Relaxed crystal structures

NaAgCrF6 (C2/c), relaxed in r2SCAN+U:
{"group": "C2/c", "cell": {"a": 5.312, "b": 9.747, "c": 9.1, "beta": 89.54}, "sites": [["Ag", "4a", 0, 0, 0], ["Cr", "4e", 0, 0.3489, 0.25], ["Na", "4e", 0, 0.678, 0.25], ["F", "8f", 0.1442, 0.2144, 0.1341], ["F", "8f", 0.1531, 0.4903, 0.1368], ["F", "8f", 0.7075, 0.348, 0.131]]}

Au3Cr2F12 (P-31m), relaxed in r2SCAN+U:
{"group": "P-31m", "cell": {"a": 9.391, "c": 4.803}, "sites": [["Au", "3f", 0.5, 0, 0], ["Cr", "2d", "1/3", "2/3", 0.5], ["F", "12l", 0.1736, 0.4957, 0.2721]]}

CrRuF7 (P21), relaxed in r2SCAN+U:
{"group": "P2_1", "cell": {"a": 5.059, "b": 5.319, "c": 8.912, "beta": 106.54}, "sites": [["Cr", "2a", 0.8548, 0, 0.224], ["Ru", "2a", 0.3591, 0.4996, 0.22], ["F", "2a", 0.8585, -0.03, -0.0019], ["F", "2a", 0.8392, 0.0266, 0.4178], ["F", "2a", 0.5657, 0.5309, 0.4193], ["F", "2a", 0.199, 0.1802, 0.2608], ["F", "2a", 0.0525, 0.6843, 0.262], ["F", "2a", 0.5104, 0.8134, 0.1611], ["F", "2a", 0.6504, 0.3102, 0.1622]]}
